Relaxed structures from a DFT study of AlI3 adsorbed on Al-terminated θ-CuAl2(001) precovered with 3.8 (Cp) per nm²

They can include metastable forms and reference structures, such as a clean host or a free molecule. Learned potentials proposed many of the starting structures, and made any amorphous part.

A slab (Al81C35Cu30H35I3), relaxed in rev-vdW-DF2 with the first 60 atoms held:
184
Lattice="13.5152 0 0 0 13.5152 0 0 0 27.5" pbc="T T F"
Al 2.275 0.068 6
Al 5.474 0.428 6
Al 13.447 2.275 6
Al 3.131 2.635 6
Al 7.681 2.771 6
Al 10.88 3.131 6
Al 5.338 4.978 6
Al 8.537 5.338 6
Al 13.087 5.474 6
Al 2.771 5.834 6
Al 10.744 7.681 6
Al 0.428 8.041 6
Al 4.978 8.177 6
Al 8.177 8.537 6
Al 2.635 10.384 6
Al 5.834 10.744 6
Al 10.384 10.88 6
Al 0.068 11.24 6
Al 8.041 13.087 6
Al 11.24 13.447 6
Cu 0 0 7.218
Cu 9.461 1.352 7.218
Cu 5.406 2.703 7.218
Cu 1.352 4.055 7.218
Cu 10.812 5.406 7.218
Cu 6.758 6.758 7.218
Cu 2.703 8.109 7.218
Cu 12.164 9.461 7.218
Cu 8.109 10.812 7.218
Cu 4.055 12.164 7.218
Al 3.987 0.924 8.435
Al 7.186 1.284 8.435
Al 11.736 1.419 8.435
Al 1.419 1.779 8.435
Al 9.393 3.627 8.435
Al 12.591 3.987 8.435
Al 3.627 4.122 8.435
Al 6.826 4.482 8.435
Al 1.284 6.33 8.435
Al 4.482 6.69 8.435
Al 9.033 6.826 8.435
Al 12.232 7.186 8.435
Al 6.69 9.033 8.435
Al 9.889 9.393 8.435
Al 0.924 9.529 8.435
Al 4.122 9.889 8.435
Al 12.096 11.736 8.435
Al 1.779 12.096 8.435
Al 6.33 12.232 8.435
Al 9.529 12.591 8.435
Cu 0 0 9.653
Cu 9.461 1.352 9.653
Cu 5.406 2.703 9.653
Cu 1.352 4.055 9.653
Cu 10.812 5.406 9.653
Cu 6.758 6.758 9.653
Cu 2.703 8.109 9.653
Cu 12.164 9.461 9.653
Cu 8.109 10.812 9.653
Cu 4.055 12.164 9.653
Al 5.483 0.405 10.785
Al 13.434 2.257 10.784
Al 3.084 2.544 10.818
Al 7.68 2.836 10.773
Al 10.897 3.11 10.796
Al 13.087 5.472 10.802
Al 10.699 7.691 10.817
Al 0.436 7.991 10.813
Al 5.042 8.279 10.835
Al 8.171 8.572 10.815
Al 2.632 10.401 10.802
Al 0.077 11.227 10.796
Al 8.03 13.083 10.796
Al 5.351 4.988 10.867
Al 8.55 5.399 10.885
Al 2.735 5.818 10.934
Al 10.396 10.855 10.909
Al 11.201 13.405 10.886
Al 2.221 0.032 10.96
Al 5.892 10.791 10.98
Cu 9.421 1.361 12.056
Cu 5.359 2.721 12.104
Cu 10.761 5.411 12.112
Cu 6.859 6.789 12.111
Cu 2.738 8.085 12.132
Cu 12.188 9.402 12.072
Cu 4.056 12.168 12.082
Cu 1.318 4.061 12.151
Cu 8.191 10.864 12.246
Cu 13.407 13.448 12.219
Al 7.054 1.242 13.009
Al 9.287 3.604 13.015
Al 12.486 3.906 13.003
Al 4.546 6.643 12.955
Al 12.305 7.097 13.022
Al 1.03 9.603 12.998
Al 3.542 3.959 13.141
Al 4.034 0.882 13.158
Al 6.814 4.47 13.197
Al 4.071 9.918 13.167
Al 11.543 1.365 13.298
Al 10.046 9.324 13.292
Al 0.809 1.934 13.364
Al 1.344 6.36 13.432
Al 7.331 8.815 13.429
Al 12.528 11.416 13.396
Al 1.824 12.141 13.359
Al 6.248 12.176 13.435
Al 8.997 12.93 13.448
Al 9.154 6.697 13.589
C 4.625 5.607 14.773
C 3.007 0.804 14.937
C 5.062 9.989 14.95
C 6.002 5.154 15.124
C 1.831 1.765 15.203
C 3.756 4.439 15.162
H 8.684 4.994 15.202
C 6.263 9.041 15.181
C 5.674 11.379 15.25
C 2.345 12.932 15.154
H 11.354 5.113 15.31
H 6.771 5.906 15.293
H 4.29 6.509 15.343
H 0.559 7.472 15.252
H 9.598 10.687 15.348
C 10.904 0.747 15.434
H 2.716 4.635 15.444
C 10.603 10.261 15.37
C 11.865 11.033 15.378
H 2.019 2.811 15.459
C 1.311 6.705 15.508
H 5.983 8.024 15.493
C 9.648 13.483 15.466
H 11.891 0.311 15.582
C 9.234 5.882 15.568
H 4.958 12.116 15.645
H 3.037 12.19 15.58
H 3.788 0.981 15.707
H 4.295 9.774 15.728
C 10.592 2.065 15.819
H 11.834 12.036 15.811
C 8.631 0.909 15.874
C 10.876 8.987 15.877
C 12.851 10.115 15.933
H 9.649 12.486 15.915
C 0.864 1.062 15.975
C 9.2 2.172 16.036
H 11.304 2.878 15.95
C 4.56 3.575 15.98
C 5.871 3.998 15.968
H 13.463 4.935 15.974
C 10.623 5.584 15.966
H 10.135 8.21 16.049
C 1.16 13.211 16.049
H 7.587 0.655 16.055
H 2.918 8.178 16.132
C 7.136 9.776 16.127
H 0.378 10.357 16.148
C 12.257 8.894 16.195
C 6.808 11.092 16.152
H 0.356 12.479 16.193
C 0.789 5.559 16.277
C 2.39 7.247 16.341
H -0.001 1.54 16.445
H 8.696 3.082 16.351
H 4.182 2.726 16.548
H 6.689 3.514 16.5
H 12.734 8.025 16.64
H 7.959 9.313 16.674
C 8.643 6.488 16.776
H 7.314 11.851 16.754
H 7.607 6.8 16.891
C 10.83 6 17.256
C 1.549 5.405 17.412
C 2.53 6.462 17.46
H 11.767 5.935 17.809
C 9.6 6.558 17.759
H 1.445 4.612 18.153
Al 1.566 13.11 18.172
H 3.252 6.611 18.263
I 2.659 10.814 18.336
H 9.46 6.974 18.756
I 3.076 1.452 19.013
I 12.706 13.19 19.094

A slab (Al81C35Cu30H35I3), relaxed in rev-vdW-DF2 with the first 60 atoms held:
184
Lattice="13.5152 0 0 0 13.5152 0 0 0 27.5" pbc="T T F"
Al 2.275 0.068 6
Al 5.474 0.428 6
Al 13.447 2.275 6
Al 3.131 2.635 6
Al 7.681 2.771 6
Al 10.88 3.131 6
Al 5.338 4.978 6
Al 8.537 5.338 6
Al 13.087 5.474 6
Al 2.771 5.834 6
Al 10.744 7.681 6
Al 0.428 8.041 6
Al 4.978 8.177 6
Al 8.177 8.537 6
Al 2.635 10.384 6
Al 5.834 10.744 6
Al 10.384 10.88 6
Al 0.068 11.24 6
Al 8.041 13.087 6
Al 11.24 13.447 6
Cu 0 0 7.218
Cu 9.461 1.352 7.218
Cu 5.406 2.703 7.218
Cu 1.352 4.055 7.218
Cu 10.812 5.406 7.218
Cu 6.758 6.758 7.218
Cu 2.703 8.109 7.218
Cu 12.164 9.461 7.218
Cu 8.109 10.812 7.218
Cu 4.055 12.164 7.218
Al 3.987 0.924 8.435
Al 7.186 1.284 8.435
Al 11.736 1.42 8.435
Al 1.42 1.779 8.435
Al 9.393 3.627 8.435
Al 12.592 3.987 8.435
Al 3.627 4.122 8.435
Al 6.826 4.482 8.435
Al 1.284 6.33 8.435
Al 4.482 6.69 8.435
Al 9.033 6.826 8.435
Al 12.232 7.186 8.435
Al 6.69 9.033 8.435
Al 9.888 9.393 8.435
Al 0.924 9.529 8.435
Al 4.122 9.888 8.435
Al 12.096 11.736 8.435
Al 1.779 12.096 8.435
Al 6.33 12.232 8.435
Al 9.529 12.592 8.435
Cu 0 0 9.653
Cu 9.461 1.352 9.653
Cu 5.406 2.703 9.653
Cu 1.352 4.055 9.653
Cu 10.812 5.406 9.653
Cu 6.758 6.758 9.653
Cu 2.703 8.109 9.653
Cu 12.164 9.461 9.653
Cu 8.109 10.812 9.653
Cu 4.055 12.164 9.653
Al 5.486 0.404 10.799
Al 13.46 2.247 10.818
Al 3.079 2.54 10.823
Al 7.68 2.833 10.775
Al 10.912 3.109 10.795
Al 13.086 5.467 10.796
Al 10.713 7.689 10.824
Al 0.438 7.984 10.813
Al 5.033 8.263 10.836
Al 8.191 8.56 10.783
Al 2.63 10.399 10.786
Al 0.079 11.231 10.793
Al 8.035 13.088 10.802
Al 5.356 4.979 10.875
Al 8.545 5.399 10.893
Al 2.742 5.808 10.923
Al 10.41 10.86 10.906
Al 11.212 13.412 10.886
Al 2.219 0.022 10.966
Al 5.892 10.777 10.967
Cu 9.433 1.37 12.053
Cu 5.348 2.71 12.112
Cu 1.321 4.063 12.144
Cu 10.759 5.414 12.116
Cu 6.853 6.794 12.126
Cu 2.738 8.069 12.124
Cu 12.205 9.405 12.075
Cu 4.053 12.159 12.077
Cu 8.217 10.874 12.237
Cu 13.428 13.453 12.225
Al 7.071 1.262 13.031
Al 9.285 3.609 13.017
Al 12.496 3.923 13.007
Al 4.53 6.609 12.959
Al 12.314 7.092 13.027
Al 1.052 9.609 12.98
Al 4.077 9.899 13.132
Al 4.02 0.866 13.171
Al 3.522 3.925 13.173
Al 6.804 4.454 13.216
Al 11.56 1.378 13.291
Al 10.073 9.332 13.295
Al 0.8 1.952 13.422
Al 1.355 6.347 13.429
Al 7.367 8.834 13.382
Al 12.57 11.424 13.398
Al 1.849 12.142 13.412
Al 6.271 12.188 13.368
Al 9.03 12.951 13.456
Al 9.152 6.699 13.596
C 4.608 5.571 14.782
C 2.991 0.778 14.944
C 5.059 9.973 14.921
C 5.989 5.106 15.126
C 5.731 11.357 15.138
C 1.776 1.703 15.203
C 3.732 4.406 15.184
H 8.662 5.013 15.234
H 0.605 7.522 15.22
C 6.214 9.001 15.186
C 2.403 12.894 15.247
H 6.75 5.862 15.318
H 9.683 10.77 15.336
C 10.981 0.801 15.414
H 11.326 5.147 15.354
H 4.282 6.469 15.362
H 5.995 7.954 15.428
C 10.674 10.32 15.379
C 11.948 11.064 15.391
C 9.736 0.001 15.462
H 2.018 2.724 15.52
H 2.694 4.611 15.468
C 1.321 6.73 15.5
H 11.984 0.392 15.561
C 9.204 5.913 15.581
H 5.048 12.094 15.587
H 3.136 12.16 15.614
H 3.775 0.988 15.706
H 4.28 9.79 15.693
C 10.645 2.115 15.804
H 11.966 12.08 15.793
C 8.706 0.924 15.88
H 11.347 2.938 15.926
H 13.406 5.003 15.919
C 10.918 9.033 15.865
C 7.214 9.689 15.925
C 12.916 10.12 15.929
H 9.774 12.534 15.942
C 9.254 2.197 16.034
C 4.537 3.55 16.015
C 5.85 3.959 15.989
C 10.591 5.633 15.994
H 10.165 8.267 16.032
C 6.935 11.066 16.009
H 7.671 0.654 16.098
H 0.449 10.347 16.123
H 7.763 11.785 16.092
C 0.939 0.953 16.163
C 0.742 5.599 16.247
H 2.97 8.14 16.174
C 12.297 8.908 16.179
C 1.293 13.16 16.186
H 8.734 3.095 16.36
C 2.398 7.23 16.36
H 8.084 9.199 16.373
H 6.666 3.47 16.521
H 4.161 2.701 16.584
H 12.756 8.021 16.607
H 0.139 1.409 16.751
C 8.604 6.553 16.768
H 0.835 12.399 16.819
H 7.562 6.85 16.88
C 10.79 6.091 17.271
C 1.474 5.408 17.395
C 2.489 6.43 17.474
H 11.725 6.048 17.83
C 9.556 6.661 17.752
H 1.324 4.615 18.127
Al 6.532 11.195 18.105
I 5.494 0.018 18.279
H 3.203 6.545 18.289
H 9.408 7.114 18.732
I 4.936 9.373 18.855
I 8.88 11.067 19.085

A slab (Al80C35Cu30H35), relaxed in rev-vdW-DF2 with the first 60 atoms held:
180
Lattice="13.5152 0 0 0 13.5152 0 0 0 27.5" pbc="T T F"
Al 2.275 0.068 6
Al 5.474 0.428 6
Al 13.447 2.275 6
Al 3.131 2.635 6
Al 7.681 2.771 6
Al 10.88 3.131 6
Al 5.338 4.978 6
Al 8.537 5.338 6
Al 13.087 5.474 6
Al 2.771 5.834 6
Al 10.744 7.681 6
Al 0.428 8.041 6
Al 4.978 8.177 6
Al 8.177 8.537 6
Al 2.635 10.384 6
Al 5.834 10.744 6
Al 10.384 10.88 6
Al 0.068 11.24 6
Al 8.041 13.087 6
Al 11.24 13.447 6
Cu 0 0 7.218
Cu 9.461 1.352 7.218
Cu 5.406 2.703 7.218
Cu 1.352 4.055 7.218
Cu 10.812 5.406 7.218
Cu 6.758 6.758 7.218
Cu 2.703 8.109 7.218
Cu 12.164 9.461 7.218
Cu 8.109 10.812 7.218
Cu 4.055 12.164 7.218
Al 3.987 0.924 8.435
Al 7.186 1.284 8.435
Al 11.736 1.419 8.435
Al 1.419 1.779 8.435
Al 9.393 3.627 8.435
Al 12.591 3.987 8.435
Al 3.627 4.122 8.435
Al 6.826 4.482 8.435
Al 1.284 6.33 8.435
Al 4.482 6.69 8.435
Al 9.033 6.826 8.435
Al 12.232 7.186 8.435
Al 6.69 9.033 8.435
Al 9.889 9.393 8.435
Al 0.924 9.529 8.435
Al 4.122 9.889 8.435
Al 12.096 11.736 8.435
Al 1.779 12.096 8.435
Al 6.33 12.232 8.435
Al 9.529 12.591 8.435
Cu 0 0 9.653
Cu 9.461 1.352 9.653
Cu 5.406 2.703 9.653
Cu 1.352 4.055 9.653
Cu 10.812 5.406 9.653
Cu 6.758 6.758 9.653
Cu 2.703 8.109 9.653
Cu 12.164 9.461 9.653
Cu 8.109 10.812 9.653
Cu 4.055 12.164 9.653
Al 5.476 0.405 10.795
Al 13.457 2.249 10.815
Al 3.077 2.547 10.829
Al 7.675 2.833 10.774
Al 10.909 3.108 10.794
Al 13.087 5.471 10.79
Al 10.701 7.69 10.82
Al 0.44 7.987 10.816
Al 8.171 8.568 10.813
Al 2.64 10.399 10.795
Al 0.082 11.229 10.79
Al 8.026 13.086 10.792
Al 5.354 4.981 10.88
Al 8.544 5.396 10.886
Al 2.747 5.814 10.927
Al 5.04 8.263 10.853
Al 10.401 10.856 10.905
Al 11.206 13.406 10.881
Al 2.219 0.027 10.964
Al 5.89 10.784 10.979
Cu 9.423 1.364 12.051
Cu 5.34 2.709 12.111
Cu 1.319 4.071 12.143
Cu 10.757 5.413 12.112
Cu 6.852 6.781 12.116
Cu 2.747 8.084 12.131
Cu 12.196 9.399 12.076
Cu 4.053 12.165 12.086
Cu 8.2 10.867 12.241
Cu 13.413 13.454 12.221
Al 7.056 1.248 13.013
Al 9.277 3.608 13.004
Al 12.496 3.929 13.004
Al 4.534 6.616 12.974
Al 12.32 7.085 13.02
Al 1.045 9.622 12.976
Al 4.028 0.863 13.186
Al 3.512 3.913 13.193
Al 6.795 4.453 13.228
Al 4.06 9.926 13.177
Al 11.55 1.387 13.278
Al 10.044 9.312 13.272
Al 0.798 1.951 13.412
Al 1.362 6.358 13.433
Al 7.319 8.824 13.418
Al 12.534 11.423 13.385
Al 1.825 12.156 13.401
Al 6.265 12.174 13.42
Al 9.012 12.939 13.441
Al 9.136 6.697 13.579
C 4.616 5.581 14.777
C 2.989 0.78 14.956
C 5.058 10.003 14.956
C 6.005 5.089 15.1
C 1.772 1.713 15.192
C 3.725 4.413 15.174
H 8.657 5.015 15.2
H 0.642 7.589 15.203
C 6.26 9.048 15.169
C 5.693 11.391 15.234
C 2.374 12.899 15.235
H 11.323 5.13 15.328
H 6.743 5.859 15.328
H 9.63 10.747 15.325
C 10.927 0.778 15.437
H 4.328 6.466 15.392
C 10.63 10.317 15.387
C 11.904 11.06 15.386
H 2.017 2.734 15.506
H 2.702 4.649 15.486
C 1.333 6.784 15.508
H 5.976 8.029 15.477
C 9.68 13.505 15.468
H 11.932 0.368 15.556
C 9.207 5.901 15.572
H 3.091 12.149 15.6
H 4.991 12.143 15.623
H 3.754 0.991 15.737
C 10.599 2.098 15.8
H 4.306 9.792 15.752
H 11.93 12.08 15.776
C 8.65 0.923 15.861
H 11.305 2.919 15.915
H 13.38 5.093 15.929
C 10.881 9.027 15.858
C 12.879 10.116 15.912
H 9.684 12.504 15.906
H 7.606 0.661 16.032
C 9.205 2.193 16.012
C 4.528 3.576 16.045
C 5.838 3.969 16.014
C 10.592 5.611 15.976
H 10.128 8.259 16.019
C 0.92 0.971 16.148
C 7.142 9.776 16.115
H 0.414 10.343 16.091
C 6.828 11.094 16.138
H 3.018 8.152 16.16
C 12.265 8.901 16.16
C 1.259 13.174 16.17
H 8.684 3.102 16.303
C 0.727 5.672 16.258
C 2.419 7.264 16.364
H 4.135 2.749 16.634
H 6.649 3.493 16.566
H 12.729 8.009 16.569
H 0.111 1.433 16.718
H 7.97 9.307 16.651
H 7.354 11.853 16.722
C 8.61 6.526 16.764
H 0.775 12.412 16.783
H 7.572 6.837 16.866
C 10.797 6.053 17.259
C 1.455 5.467 17.406
C 2.493 6.466 17.482
C 9.565 6.618 17.748
H 11.735 6.006 17.811
H 1.289 4.676 18.137
H 3.215 6.562 18.292
H 9.421 7.056 18.735
